Relaxed structures: AgRa2ReO6

In AgRa2ReO6, a fraction x of the O atoms was replaced by S. Every composition used one cell of 10 atoms with 6 of these sites, and the atoms and the lattice relaxed.

AgRa2ReO6 (Fm-3m), relaxed in r2SCAN (VASP):
{"group": "Fm-3m", "cell": {"a": 8.554}, "sites": [["Ag", "4a", 0, 0, 0], ["O", "24e", 0, 0, 0.279], ["Ra", "8c", 0.25, 0.25, 0.25], ["Re", "4b", 0, 0, 0.5]]}

AgRa2ReO6 (Fm-3m), relaxed in OFR2 (VASP):
{"group": "Fm-3m", "cell": {"a": 8.494}, "sites": [["Ag", "4a", 0, 0, 0], ["O", "24e", 0, 0, 0.2769], ["Ra", "8c", 0.25, 0.25, 0.25], ["Re", "4b", 0, 0, 0.5]]}

AgRa2ReS2O4 (I4/mmm), relaxed in PBEsol (VASP):
{"group": "I4/mmm", "cell": {"a": 6.343, "c": 9.568}, "sites": [["Ag", "2a", 0, 0, 0], ["O", "8h", 0.2072, 0.2072, 0.5], ["Ra", "4d", 0, 0.5, 0.25], ["Re", "2b", 0, 0, 0.5], ["S", "4e", 0, 0, 0.2463]]}

AgRa2ReS2O4 (I4/mmm), relaxed in OFR2 (VASP):
{"group": "I4/mmm", "cell": {"a": 6.345, "c": 9.635}, "sites": [["Ag", "2a", 0, 0, 0], ["O", "8h", 0.2071, 0.2071, 0.5], ["Ra", "4d", 0, 0.5, 0.25], ["Re", "2b", 0, 0, 0.5], ["S", "4e", 0, 0, 0.2468]]}

AgRa2ReS4O2 (I4/mmm), relaxed in PBEsol (VASP):
{"group": "I4/mmm", "cell": {"a": 6.928, "c": 8.902}, "sites": [["Ag", "2a", 0, 0, 0], ["O", "4e", 0, 0, 0.2971], ["Ra", "4d", 0, 0.5, 0.25], ["Re", "2b", 0, 0, 0.5], ["S", "8h", 0.2471, 0.2471, 0.5]]}

AgRa2ReS4O2 (I4/mmm), relaxed in OFR2 (VASP):
{"group": "I4/mmm", "cell": {"a": 6.969, "c": 8.884}, "sites": [["Ag", "2a", 0, 0, 0], ["O", "4e", 0, 0, 0.2968], ["Ra", "4d", 0, 0.5, 0.25], ["Re", "2b", 0, 0, 0.5], ["S", "8h", 0.2465, 0.2465, 0.5]]}

AgRa2ReS5O (I4mm), relaxed in PBEsol (VASP):
{"group": "I4mm", "cell": {"a": 6.854, "c": 9.398}, "sites": [["Ag", "2a", 0, 0, 0.0081], ["O", "2a", 0, 0, 0.2633], ["Ra", "4b", 0, 0.5, 0.2529], ["Re", "2a", 0, 0, 0.4564], ["S", "2a", 0, 0, 0.7508], ["S", "8c", 0.2341, 0.2341, 0.5039]]}

AgRa2ReS5O (I4mm), relaxed in OFR2 (VASP):
{"group": "I4mm", "cell": {"a": 6.884, "c": 9.449}, "sites": [["Ag", "2a", 0, 0, 0.0088], ["O", "2a", 0, 0, 0.2643], ["Ra", "4b", 0, 0.5, 0.2525], ["Re", "2a", 0, 0, 0.4563], ["S", "2a", 0, 0, 0.7517], ["S", "8c", 0.2334, 0.2334, 0.5035]]}

AgRa2ReS6 (Fm-3m), relaxed in PBEsol (VASP):
{"group": "Fm-3m", "cell": {"a": 9.735}, "sites": [["Ag", "4a", 0, 0, 0], ["Ra", "8c", 0.25, 0.25, 0.25], ["Re", "4b", 0, 0, 0.5], ["S", "24e", 0, 0, 0.2591]]}

AgRa2ReS6 (Fm-3m), relaxed in OFR2 (VASP):
{"group": "Fm-3m", "cell": {"a": 9.789}, "sites": [["Ag", "4a", 0, 0, 0], ["Ra", "8c", 0.25, 0.25, 0.25], ["Re", "4b", 0, 0, 0.5], ["S", "24e", 0, 0, 0.2598]]}
